Relaxed structures: amorphous Hf52Si27Al11Zr10 oxide

A learned potential made each cell by melting and quenching, and DFT then relaxed it at 0 K.

A cell of the glass, with its volume free (Al4Hf18O66Si9Zr3), relaxed in r2SCAN+rVV10:
100
Lattice="10.8737 0 0 0 10.8737 0 0 0 10.8737" pbc="T T T"
Si 1.191 4.041 0.117
O 10.552 4.587 0.174
O 2.342 5.108 0.365
O 7.437 7.117 0.417
O 9.864 0.205 0.681
Hf 0.994 0.58 0.658
O 2.951 8.04 0.668
O 4.715 2.732 0.766
Zr 9.087 5.63 0.986
Zr 9.472 8.941 1.021
Si 5.292 1.252 1.078
O 1.307 2.702 1.102
O 5.112 5.725 1.187
O 0.725 9.387 1.318
O 4.245 0.1 1.435
Hf 3.22 6.074 1.764
Al 6.411 6.765 1.8
Si 1.927 8.503 1.936
O 9.567 7.259 2.119
O 8.179 9.736 2.235
O 6.39 1.395 2.298
O 9.023 2.705 2.353
O 1.776 0.655 2.522
O 1.456 7.047 2.491
O 5.764 8.15 2.548
Zr 8.474 0.761 2.694
O 7.391 5.651 2.742
O 10.132 5.015 2.847
O 2.576 4.508 2.936
Al 3.445 0.006 3.004
O 2.923 9.155 3.055
Hf 1.918 2.61 3.168
Si 9.691 3.577 3.537
O 3.737 1.752 3.562
O 3.883 6.546 3.775
O 10.036 0.367 3.916
Hf 10.417 6.786 3.942
O 10.673 8.708 3.955
O 0.198 2.928 4.054
Hf 5.651 1.814 4.197
Hf 4.843 8.301 4.213
O 5.753 3.747 4.34
O 4.724 10.463 4.325
O 7.546 1.058 4.529
O 8.663 3.966 4.729
Hf 7.107 5.172 4.726
Hf 2.688 5.329 4.844
Si 10.257 9.958 4.853
O 8.759 6.753 5.141
O 2.446 3.329 5.268
O 1.156 6.481 5.298
O 6.135 7.079 5.439
O 8.813 9.675 5.621
O 3.613 8.678 5.875
O 0.543 10.031 5.996
O 2.836 0.811 6.294
O 5.592 1.366 6.256
O 6.38 9.672 6.347
Hf 7.784 8.07 6.417
Hf 7.745 0.538 6.48
Hf 4.413 10.434 6.489
Si 2.736 2.415 6.584
O 3.445 5.969 6.566
O 6.256 4.714 6.789
Hf 2.265 7.64 7.053
O 7.6 2.452 7.188
Al 5.765 2.974 7.284
O 1.251 2.196 7.35
O 3.955 3.056 7.364
O 9.602 0.518 7.501
Hf 0.861 0.006 7.713
Hf 5.168 6.222 7.668
O 9.172 7.917 7.839
O 2.34 9.537 7.979
O 10.038 3.649 8.241
O 6.716 7.442 8.234
O 0.79 7.235 8.29
O 3.742 7.622 8.484
O 7.24 10.85 8.491
Si 0.424 2.789 8.644
O 4.585 10.713 8.573
Hf 8.161 3.403 8.921
Si 10.362 7.94 8.93
O 6.088 3.084 9.049
O 10.732 9.581 9.12
O 4.83 5.382 9.335
O 0.228 1.33 9.442
Si 5.958 10.639 9.447
Hf 9.132 0.203 9.487
O 1.535 3.564 9.482
Hf 3.462 9.161 9.777
Al 7.098 8.078 9.866
O 8.543 1.97 10.059
O 5.623 9.122 10.072
O 8.263 9.37 10.23
O 2.292 10.671 10.324
O 9.945 7.317 10.389
Hf 5.623 4.215 10.65
O 7.642 4.587 10.605
O 6.144 0.761 10.665

A cell of the glass, with its volume free (Al4Hf17O66Si9Zr4), relaxed in r2SCAN+rVV10:
100
Lattice="10.7542 0 0 0 10.7542 0 0 0 10.7542" pbc="T T T"
O 0.603 5.906 0.166
O 4.443 3.372 0.328
Si 7.522 5.906 0.351
O 2.781 8.438 0.444
O 5.293 9.678 0.457
O 8.821 2.586 0.819
Hf 2.56 2.441 0.861
O 0.199 10.489 0.886
Al 10.231 1.433 1.014
O 8.888 6.44 1.012
O 0.271 8.045 1.248
O 3.253 0.586 1.317
O 3.829 5.77 1.319
Si 10.452 6.488 1.363
O 7.04 0.676 1.451
O 6.548 5.346 1.518
O 0.776 2.282 1.867
Si 0.522 9.425 2.082
Hf 4.911 4.121 2.202
O 5.683 7.68 2.155
Zr 3.655 7.891 2.201
Al 8.014 2.036 2.329
Hf 6.198 9.703 2.338
O 9.503 0.823 2.634
O 3.44 2.814 2.678
O 7.965 8.977 2.753
O 1.982 9.529 2.763
O 0.018 6.046 2.865
O 6.357 2.712 2.985
Hf 3.213 0.573 3.328
Al 6.538 6.528 3.268
O 4.416 9.669 3.259
O 9.121 3.056 3.42
O 10.489 9.078 3.513
O 2.592 6.966 3.553
Al 10.731 2.035 3.679
O 8.051 5.805 3.693
O 5.127 5.444 3.814
O 6.973 0.392 3.977
Hf 8.782 10.085 4.121
Hf 9.631 4.866 4.155
O 1.645 1.263 4.323
Si 6.135 1.755 4.356
Hf 0.981 7.607 4.403
O 0.603 3.526 4.543
O 4.592 1.41 4.581
O 6.259 7.55 4.662
O 9.894 0.882 5.119
O 3.639 4.168 5.373
Si 4.645 5.433 5.429
O 7.012 2.522 5.471
O 10.685 6.263 5.452
Zr 2.143 2.955 5.7
O 8.16 9.095 5.757
Si 6.692 8.383 5.905
O 1.752 8.614 5.872
O 9.063 4.28 6.095
O 5.538 9.525 6.079
O 3.863 6.682 6.169
O 5.971 5.166 6.308
Si 8.062 3.086 6.52
Si 10.146 0.938 6.713
O 0.835 1.593 7.052
O 1.304 4.2 7.093
O 5.419 1.109 7.232
O 8.942 1.925 7.3
O 6.701 7.569 7.346
Hf 2.867 7.901 7.313
Hf 10.502 5.532 7.362
Si 5.334 10.272 7.49
O 9.988 10.337 7.561
O 7.282 3.612 7.837
O 3.207 2.716 7.897
O 8.775 6.413 8.044
O 1.046 6.949 7.954
Hf 6.788 5.613 8.064
O 3.958 9.572 8.118
O 6.578 9.834 8.486
Hf 5.094 2.54 8.576
Hf 1.267 2.809 8.701
O 10.252 3.993 8.781
Hf 8.112 8.306 8.828
O 5.153 4.739 8.937
O 3.121 6.86 9.18
O 1.604 9.46 9.186
O 10.07 8.25 9.502
Hf 10.495 10.261 9.483
O 6.919 2.009 9.61
Hf 8.669 2.987 9.579
O 4.714 0.912 9.697
O 10.282 1.572 9.862
Hf 1.258 7.549 9.946
O 2.053 1.25 9.956
O 7.765 4.741 10.015
O 7.011 7.086 10.025
O 8.479 10.042 10.026
O 2.057 3.912 10.222
Zr 3.635 5.189 10.182
Zr 3.304 10.289 10.22
Hf 6.622 0.181 10.303

A cell of the glass, with its volume free (Al4Hf18O66Si9Zr3), relaxed in r2SCAN+rVV10:
100
Lattice="10.7542 0 0 0 10.7542 0 0 0 10.7542" pbc="T T T"
Si 8.948 10.15 0.015
O 2.367 3.729 0.308
O 3.784 9.527 0.27
Hf 2.237 0.374 0.517
Hf 10.15 2.744 0.61
O 7.792 9.268 0.683
O 7.024 5.18 0.998
O 9.464 0.532 1.067
O 4.305 5.281 1.125
Zr 5.883 9.608 1.099
Al 3.525 6.889 1.189
O 5.346 7.455 1.168
O 5.548 2.874 1.405
Si 10.136 6.225 1.442
O 8.281 3.076 1.566
Si 5.739 5.915 1.61
O 2.975 1.486 1.846
Hf 3.565 3.378 1.845
O 10.322 4.638 1.86
O 0.661 7.12 1.889
O 1.289 9.874 1.921
O 5.718 0.407 2.15
O 8.843 6.563 2.421
O 0.221 2.197 2.515
Si 0.718 8.549 2.635
O 3.203 7.181 2.818
Hf 8.019 4.536 2.927
O 9.9 9.027 2.862
Hf 10.269 0.386 3.029
Al 5.839 1.891 3.155
O 5.92 5.579 3.184
O 6.725 8.972 3.328
O 2.44 4.333 3.377
O 4.364 2.707 3.727
O 8.637 0.861 3.836
Hf 0.384 3.845 3.816
Hf 8.378 8.017 3.806
O 6.831 3.308 4.011
O 1.275 8.207 4.112
O 9.214 3.684 4.337
Hf 2.307 6.33 4.32
O 0.451 5.694 4.449
O 6.273 0.928 4.686
O 7.608 6.408 4.721
Al 6.069 9.922 4.699
O 0.46 10.501 4.797
O 4.411 9.626 5.168
Hf 7.997 2.002 5.328
O 1.338 2.852 5.307
Hf 3.362 3.149 5.321
Hf 5.85 5.3 5.264
O 3.71 5.232 5.512
O 9.426 8.106 5.643
O 3.164 1.175 5.759
Zr 0.671 8.673 6.008
O 6.997 9.169 6.049
O 9.833 1.484 6.086
O 2.2 7.247 6.194
Hf 1.025 1.049 6.287
O 5.408 3.456 6.317
Si 3.717 10.49 6.3
O 5.414 6.925 6.353
Hf 7.723 7.326 6.729
O 7.16 5.296 6.836
O 2.223 9.968 6.763
O 7.619 0.876 7.116
O 8.569 3.218 7.281
Hf 3.66 6.489 7.446
O 4.776 0.044 7.557
O 3.344 3.036 7.609
O 10.612 10.29 7.716
O 9.352 5.807 7.75
Si 4.871 3.582 7.881
Si 8.187 4.643 7.889
O 0.637 2.033 8.016
Hf 9.34 1.491 8.139
Hf 6.856 10.042 8.068
O 0.429 7.866 8.165
O 1.985 5.299 8.346
O 4.76 5.086 8.398
O 7.508 8.224 8.432
O 3.906 8.152 8.553
Si 0.326 9.298 8.928
O 5.596 2.582 8.997
Hf 0.177 5.905 8.993
Al 4.748 0.978 9.112
Zr 1.911 3.132 9.245
O 7.491 4.646 9.316
O 8.461 10.7 9.299
O 1.836 9.63 9.511
O 3.203 1.353 9.731
O 0.04 4.033 9.79
O 8.684 2.389 9.935
Si 3.084 8.602 9.852
O 5.883 10.619 9.867
O 10.243 9.268 10.3
O 0.771 1.533 10.546
O 9.979 6.462 10.639
O 2.538 7.266 10.581
Hf 7.001 3.332 10.711

A cell of the glass, with its volume free (Al4Hf18O68Si10Zr3), relaxed in r2SCAN+rVV10:
103
Lattice="10.8987 0 0 0 10.8987 0 0 0 10.8987" pbc="T T T"
O 8.389 0.297 0.126
Zr 1.33 9.218 0.132
Hf 4.046 5.581 0.427
O 6.096 2.042 0.482
O 3.439 3.468 0.642
O 0.118 7.623 0.738
O 4.867 7.325 0.821
O 8.521 8.636 0.791
Hf 2.131 2.013 0.895
O 3.712 0.735 0.976
Hf 0.47 5.492 1.005
O 9.363 5.906 0.966
O 0.529 10.858 0.994
O 9.372 2.351 1.194
Hf 4.462 9.138 1.182
O 2.289 6.163 1.354
O 0.715 3.515 1.537
O 5.439 4.852 1.606
Hf 7.504 5.173 1.636
Hf 9.589 0.362 1.784
O 2.567 8.869 1.851
Zr 5.022 2.88 2.096
Si 10.311 2.976 2.388
Hf 9.506 7.847 2.474
O 5.617 9.84 2.636
O 2.977 2.38 2.894
O 6.923 3.546 2.892
O 0.116 6.296 2.944
O 8.859 9.814 2.902
O 7.892 6.625 3.06
Hf 1.94 7.438 3.129
O 0.344 8.844 3.113
O 0.03 1.716 3.244
O 9.592 4.166 3.168
O 8.406 1.239 3.45
O 5.62 1.453 3.611
O 3.724 6.662 3.587
Si 5.524 10.714 3.977
Al 7.182 2.295 4.092
O 1.532 4.341 4.103
Si 2.772 3.32 4.203
O 4.211 4.132 4.213
Al 8.404 10.634 4.418
O 9.262 8.12 4.596
Hf 10.702 5.126 4.691
Si 4.371 5.736 4.735
O 4.122 10.386 4.672
O 2.262 8.602 4.908
O 6.784 10.403 4.926
O 5.911 6.055 5.036
Hf 0.109 9.098 5.082
O 0.692 6.894 5.23
Hf 7.687 6.94 5.169
O 1.471 10.765 5.3
Hf 0.354 1.58 5.426
O 9.874 10.874 5.383
O 2.415 2.439 5.516
Si 2.937 10.034 5.702
O 7.312 2.342 5.829
O 10.287 3.333 5.806
O 8.959 5.559 5.83
O 3.418 5.884 6.044
O 7.576 8.33 6.572
Hf 2.108 7.182 6.682
O 3.289 0.293 6.922
O 3.215 8.858 6.974
O 5.041 2.837 7.113
O 0.349 8.816 7.107
Si 6.638 2.65 7.262
O 0.458 5.244 7.341
O 0.916 1.777 7.43
Hf 9.438 4.437 7.509
Zr 3.217 2.259 7.57
O 7.366 4.079 7.738
Si 6.763 8.44 7.955
O 5.641 9.583 8.05
O 6.135 6.974 8.174
Si 0.149 9.709 8.441
O 2.454 3.881 8.454
O 10.194 0.205 8.573
O 7.006 1.737 8.59
Si 1.492 5.152 8.633
O 2.242 6.599 8.615
Hf 3.793 10.008 8.565
Si 0.068 1.658 8.81
O 8.901 5.923 8.76
O 9.7 2.745 8.881
O 1.605 10.104 9.039
O 4.055 1.082 9.193
Hf 6.687 5.435 9.242
O 7.814 8.736 9.227
O 10.527 8.711 9.593
O 4.85 5.001 9.663
O 0.592 5.09 9.977
O 1.069 1.864 10.066
Hf 7.976 2.205 10.278
Hf 9.159 7.262 10.268
O 3.324 9.163 10.355
Al 4.998 0.893 10.665
O 7.645 4.053 10.726
Al 7.503 9.696 10.688
O 5.807 10.197 10.764
O 7.224 6.506 10.855

A cell of the glass, with its volume free (Al4Hf18O68Si9Zr4), relaxed in r2SCAN+rVV10:
103
Lattice="11.0678 0 0 0 11.0678 0 0 0 11.0678" pbc="T T T"
O 5.553 0.134 0.009
Zr 8.969 7.393 0.159
Al 0.274 9.79 0.21
O 7.249 6.356 0.537
Hf 3.385 3.999 0.618
O 5.277 4.722 0.602
Si 4.919 1.376 0.832
O 1.327 8.537 0.846
O 0.658 0.278 0.89
O 10.022 2.246 0.985
O 9.856 9.273 1.049
O 1.643 2.856 1.329
O 4.34 9.356 1.415
Si 0.434 1.73 1.492
O 10.004 6.388 1.543
O 7.883 4.253 1.628
O 3.654 0.807 1.734
O 6.045 1.953 1.813
Hf 7.987 2.24 1.753
Hf 6.227 5.604 2.159
Si 1.587 8.393 2.394
Si 3.798 10.454 2.506
O 3.333 4.322 2.67
O 2.588 7.221 2.831
O 8.525 0.531 2.935
Hf 9.514 5.136 2.88
O 5.173 7.082 2.883
O 7.981 8.132 2.863
Hf 9.326 9.687 2.933
O 2.285 9.864 2.951
O 0.309 1.916 3.145
Hf 1.634 3.475 3.358
O 0.325 8.538 3.446
O 0.264 4.743 3.514
O 5.752 4.099 3.616
O 8.808 3.167 3.686
O 4.75 10.671 3.739
O 7.601 5.75 3.762
Si 3.89 7.196 3.828
O 10.629 10.831 4.026
Si 8.13 7.344 4.323
O 9.623 6.52 4.414
Al 4.228 4.258 4.527
Al 1.146 10.223 4.455
Hf 9.587 1.42 4.645
O 3.899 5.954 4.877
O 3.786 8.442 4.905
O 9.039 8.81 4.908
O 2.776 3.24 5.027
O 2.38 0.253 5.081
Hf 7.233 3.956 5.057
Hf 10.948 7.623 5.496
O 1.536 6.686 5.586
O 7.115 7.488 5.626
Hf 4.408 10.562 5.688
O 7.835 2.193 5.763
O 6.328 10.416 5.928
O 0.05 1.658 6.02
O 0.69 9.465 6.007
O 5.351 3.941 6.079
O 8.979 0.108 6.261
Hf 2.103 1.76 6.391
O 7.923 5.07 6.562
Hf 3.059 7.403 6.615
Hf 7.817 9.312 6.553
O 4.094 1.312 6.666
O 10.267 6.795 7.171
O 3.664 9.365 7.227
Zr 6.412 6.163 7.53
O 4.446 6.413 7.533
Zr 10.644 10.89 7.484
Hf 7.861 1.395 7.673
O 9.688 9.132 7.672
Hf 4.758 3.076 7.817
O 1.563 0.383 7.85
O 2.625 3.133 8.003
O 6.876 8.14 8.012
O 1.63 7.899 8.127
O 8.792 3.186 8.212
O 0.36 4.564 8.243
O 6.107 1.846 8.329
Hf 9.514 5.236 8.269
O 7.303 10.501 8.376
Al 10.877 7.997 8.505
Zr 2.328 9.779 8.663
O 9.572 0.868 8.828
O 5.795 4.463 8.869
Si 1.49 3.771 9.073
O 7.735 5.994 9.072
Si 6.901 9.204 9.278
O 0.333 9.627 9.488
O 10.176 6.962 9.7
O 0.686 2.571 9.819
O 5.413 8.932 9.922
Hf 9.747 2.588 9.977
O 2.37 4.642 10.139
O 9.319 4.539 10.27
O 3.2 10.231 10.324
O 7.963 8.94 10.413
Hf 7.176 4.553 10.47
O 7.763 2.488 10.789
O 4.21 2.416 10.883
Si 4.633 9.867 10.963

A cell of the glass, with its volume free (Al2Hf18O67Si10Zr4), relaxed in r2SCAN+rVV10:
101
Lattice="10.9863 0 0 0 10.9863 0 0 0 10.9863" pbc="T T T"
Hf 9.51 3.653 0.129
O 5.483 9.454 0.157
Si 7.76 0.532 0.278
O 8.989 7.43 0.396
O 8.564 1.906 0.525
Hf 5.202 7.6 0.568
O 8.256 9.998 0.632
O 0.425 3.258 0.699
O 5.311 5.393 0.934
O 0.71 7.437 1.309
Si 8.445 8.572 1.378
O 6.612 0.676 1.507
Hf 4.562 1.756 1.468
O 3.043 3.159 1.63
O 9.249 4.603 1.847
Hf 3.332 5.424 1.825
O 3.652 7.359 1.806
Si 1.391 3.293 1.982
O 7.086 7.902 2.062
O 9.646 8.888 2.414
Si 10.974 7.988 2.612
O 1.508 4.814 2.698
O 3.799 0.592 2.858
Al 7.304 1.491 2.904
O 5.9 2.583 2.881
O 0.926 2.192 3.076
O 8.662 2.471 3.322
Si 8.861 4.083 3.298
O 1.079 8.91 3.437
O 10.544 6.734 3.525
O 7.47 4.861 3.736
O 4.451 5.033 3.784
Zr 7.333 7.115 4.055
O 10.153 4.167 4.35
O 7.372 0.646 4.495
Hf 5.727 3.692 4.501
O 2.529 6.821 4.477
Hf 0.684 5.581 4.648
O 7.993 8.869 4.611
Si 1.853 8.33 4.712
Hf 3.542 0.615 4.755
Hf 0.315 2.422 4.942
O 5.613 7.591 4.905
O 1.67 3.907 5.199
O 4.284 2.439 5.298
O 2.853 9.447 5.305
Hf 4.284 6.184 5.539
O 8.615 6.488 5.477
O 1.863 1.246 5.624
O 4.991 10.569 5.707
Si 8.068 1.445 5.791
O 7.383 2.93 5.837
O 0.756 7.761 5.805
Hf 6.878 9.881 5.808
O 9.691 1.52 5.962
O 5.933 5.03 6.092
O 10.744 5.343 6.651
Si 9.273 6.094 6.829
O 7.649 0.37 6.949
Hf 2.674 3.006 6.913
O 3.499 4.853 6.878
O 0.565 2.817 7.145
Hf 4.086 9.238 7.082
Al 6.981 4.115 7.186
O 3.818 7.279 7.208
O 6.145 8.84 7.367
O 8.267 5.181 7.748
O 10.398 10.037 7.722
Zr 0.614 8.296 7.751
O 9.672 7.23 7.914
O 3.753 1.762 8.018
O 2.285 9.458 8.034
Hf 10.527 1.233 8.159
O 6.538 2.928 8.319
Hf 0.24 4.453 8.509
O 2.142 4.063 8.741
O 4.646 10.424 8.68
Hf 3.393 5.784 8.846
O 1.427 6.722 8.802
O 1.218 0.914 9.005
Zr 5.368 1.688 9.187
O 10.013 2.923 9.15
O 8.408 8.909 9.188
O 5.128 4.962 9.343
Si 9.792 9.735 9.272
Zr 6.405 9.358 9.403
Hf 2.752 10.847 9.597
O 9.574 0.263 9.747
Hf 8.503 6.643 9.695
O 0.004 8.733 9.782
O 6.904 0.408 9.867
O 10.121 5.331 9.968
O 6.581 7.326 9.976
O 3.86 7.523 9.963
O 7.591 4.808 10.508
O 3.959 1.042 10.719
Si 5.981 4.536 10.667
Hf 1.821 7.696 10.74
O 5.632 2.952 10.946
O 2.593 5.636 10.97
O 2.299 9.59 10.964
